Relaxed structures from a DFT study of H2O adsorbed on Ru(0001) precovered with 7.9 O per nm²

They can include metastable forms and reference structures, such as a clean host or a free molecule. Learned potentials proposed many of the starting structures, and made any amorphous part.

A slab (H2O9Ru64), relaxed in rev-vdW-DF2 with the first 32 atoms held:
75
Lattice="10.8425 0 0 -5.4212 9.3898 0 0 0 22.5" pbc="T T F"
Ru 0 1.565 6
Ru 2.711 1.565 6
Ru 5.421 1.565 6
Ru 8.132 1.565 6
Ru -1.355 3.912 6
Ru 1.355 3.912 6
Ru 4.066 3.912 6
Ru 6.777 3.912 6
Ru -2.711 6.26 6
Ru 0 6.26 6
Ru 2.711 6.26 6
Ru 5.421 6.26 6
Ru -4.066 8.607 6
Ru -1.355 8.607 6
Ru 1.355 8.607 6
Ru 4.066 8.607 6
Ru 1.355 0.783 8.138
Ru 4.066 0.783 8.138
Ru 6.777 0.783 8.138
Ru 9.487 0.783 8.138
Ru 0 3.13 8.138
Ru 2.711 3.13 8.138
Ru 5.421 3.13 8.138
Ru 8.132 3.13 8.138
Ru -1.355 5.477 8.138
Ru 1.355 5.477 8.138
Ru 4.066 5.477 8.138
Ru 6.777 5.477 8.138
Ru -2.711 7.825 8.138
Ru 0 7.825 8.138
Ru 2.711 7.825 8.138
Ru 5.421 7.825 8.138
Ru 1.36 3.899 10.25
Ru 0.005 1.571 10.309
Ru 2.696 1.574 10.31
Ru 5.415 1.591 10.289
Ru 8.131 1.591 10.291
Ru -1.357 3.897 10.252
Ru 4.072 3.898 10.252
Ru 6.781 3.896 10.258
Ru -2.71 6.275 10.281
Ru 0 6.287 10.287
Ru 2.704 6.286 10.287
Ru 5.415 6.277 10.284
Ru -4.062 8.602 10.279
Ru -1.351 8.591 10.257
Ru 1.359 8.594 10.259
Ru 4.066 8.591 10.258
Ru 4.071 0.834 12.368
Ru 6.774 0.843 12.358
Ru 9.475 0.835 12.37
Ru -0.026 3.118 12.399
Ru 2.743 3.116 12.399
Ru 5.412 3.087 12.441
Ru 8.148 3.088 12.442
Ru -1.355 5.529 12.363
Ru 1.355 5.541 12.357
Ru 4.062 5.53 12.364
Ru 6.774 5.536 12.352
Ru -2.659 7.762 12.418
Ru -0.017 7.788 12.447
Ru 2.732 7.785 12.441
Ru 5.385 7.765 12.421
Ru 1.349 0.874 12.483
O -1.351 3.987 13.631
O 1.362 3.962 13.599
O 4.07 3.987 13.632
O 6.78 3.985 13.597
O -4.051 8.542 13.564
O -1.355 8.704 13.648
O 1.36 8.673 13.601
O 4.072 8.695 13.635
O 1.223 1.434 14.7
H 1.507 2.359 14.869
H 1.817 0.83 15.186

A slab (H2O9Ru64), relaxed in rev-vdW-DF2 with the first 32 atoms held:
75
Lattice="10.8425 0 0 -5.4212 9.3898 0 0 0 22.5" pbc="T T F"
Ru 0 1.565 6
Ru 2.711 1.565 6
Ru 5.421 1.565 6
Ru 8.132 1.565 6
Ru -1.355 3.912 6
Ru 1.355 3.912 6
Ru 4.066 3.912 6
Ru 6.777 3.912 6
Ru -2.711 6.26 6
Ru 0 6.26 6
Ru 2.711 6.26 6
Ru 5.421 6.26 6
Ru -4.066 8.607 6
Ru -1.355 8.607 6
Ru 1.355 8.607 6
Ru 4.066 8.607 6
Ru 1.355 0.783 8.138
Ru 4.066 0.783 8.138
Ru 6.777 0.783 8.138
Ru 9.487 0.783 8.138
Ru 0 3.13 8.138
Ru 2.711 3.13 8.138
Ru 5.421 3.13 8.138
Ru 8.132 3.13 8.138
Ru -1.355 5.477 8.138
Ru 1.355 5.477 8.138
Ru 4.066 5.477 8.138
Ru 6.777 5.477 8.138
Ru -2.711 7.825 8.138
Ru 0 7.825 8.138
Ru 2.711 7.825 8.138
Ru 5.421 7.825 8.138
Ru 2.716 1.553 10.244
Ru 0.007 1.546 10.28
Ru 5.428 1.549 10.267
Ru 8.123 1.56 10.262
Ru -1.369 3.931 10.282
Ru 1.36 3.923 10.277
Ru 4.059 3.934 10.285
Ru 6.788 3.937 10.282
Ru -2.712 6.247 10.25
Ru 2.721 6.247 10.253
Ru 5.424 6.243 10.252
Ru -0.004 6.258 10.258
Ru -4.07 8.624 10.284
Ru -1.343 8.626 10.324
Ru 1.347 8.623 10.272
Ru 4.059 8.617 10.303
Ru 0.003 3.155 12.327
Ru 2.691 3.167 12.342
Ru 1.286 0.73 12.382
Ru 4.032 0.768 12.45
Ru 9.584 0.752 12.39
Ru 5.42 3.181 12.353
Ru 8.152 3.181 12.356
Ru -1.379 5.444 12.404
Ru 1.385 5.428 12.405
Ru 4.063 5.43 12.427
Ru 6.784 5.437 12.437
Ru 2.704 7.85 12.438
Ru -2.694 7.867 12.37
Ru 5.411 7.917 12.386
Ru 6.761 0.78 12.483
Ru -0.005 7.852 12.451
O 2.568 1.622 13.623
O 8.277 1.641 13.581
O 5.368 1.701 13.643
O -0.007 6.165 13.634
O -2.711 6.325 13.629
O 5.425 6.335 13.598
O 2.738 6.211 13.656
O 1.356 8.602 13.713
O 0.094 3.177 14.568
H 0.936 2.752 14.838
H 0.139 4.109 14.869

A slab (H2O9Ru64), relaxed in rev-vdW-DF2 with the first 32 atoms held:
75
Lattice="10.8425 0 0 -5.4212 9.3898 0 0 0 22.5" pbc="T T F"
Ru 0 1.565 6
Ru 2.711 1.565 6
Ru 5.421 1.565 6
Ru 8.132 1.565 6
Ru -1.355 3.912 6
Ru 1.355 3.912 6
Ru 4.066 3.912 6
Ru 6.777 3.912 6
Ru -2.711 6.26 6
Ru 0 6.26 6
Ru 2.711 6.26 6
Ru 5.421 6.26 6
Ru -4.066 8.607 6
Ru -1.355 8.607 6
Ru 1.355 8.607 6
Ru 4.066 8.607 6
Ru 1.355 0.783 8.138
Ru 4.066 0.783 8.138
Ru 6.777 0.783 8.138
Ru 9.487 0.783 8.138
Ru 0 3.13 8.138
Ru 2.711 3.13 8.138
Ru 5.421 3.13 8.138
Ru 8.132 3.13 8.138
Ru -1.355 5.477 8.138
Ru 1.355 5.477 8.138
Ru 4.066 5.477 8.138
Ru 6.777 5.477 8.138
Ru -2.711 7.825 8.138
Ru 0 7.825 8.138
Ru 2.711 7.825 8.138
Ru 5.421 7.825 8.138
Ru 2.724 1.553 10.245
Ru 4.069 8.614 10.246
Ru 5.418 1.547 10.257
Ru -0.002 1.551 10.282
Ru 8.136 1.556 10.254
Ru -1.365 3.939 10.273
Ru 1.355 3.933 10.282
Ru 4.052 3.923 10.292
Ru 6.782 3.931 10.29
Ru -2.708 6.243 10.252
Ru 2.707 6.247 10.261
Ru 5.429 6.248 10.262
Ru 0.004 6.252 10.257
Ru -4.078 8.613 10.281
Ru -1.351 8.634 10.305
Ru 1.362 8.624 10.328
Ru -0.017 3.136 12.331
Ru 8.15 3.177 12.343
Ru 1.334 0.759 12.354
Ru 9.535 0.773 12.403
Ru 2.675 3.165 12.351
Ru 5.413 3.181 12.366
Ru 1.384 5.447 12.411
Ru 4.055 5.41 12.444
Ru 6.79 5.428 12.432
Ru -1.384 5.452 12.417
Ru -2.723 7.867 12.362
Ru 0.007 7.885 12.383
Ru 5.428 7.887 12.434
Ru 4.049 0.736 12.465
Ru 6.75 0.773 12.45
Ru 2.707 7.851 12.455
O 2.586 1.621 13.638
O 5.398 1.656 13.64
O 8.192 1.675 13.622
O 5.442 6.229 13.625
O -2.711 6.335 13.633
O 0.001 6.301 13.582
O 2.703 6.218 13.668
O 4.087 8.654 13.706
O -0.004 3.045 14.568
H 0.79 2.537 14.839
H -0.781 2.521 14.854
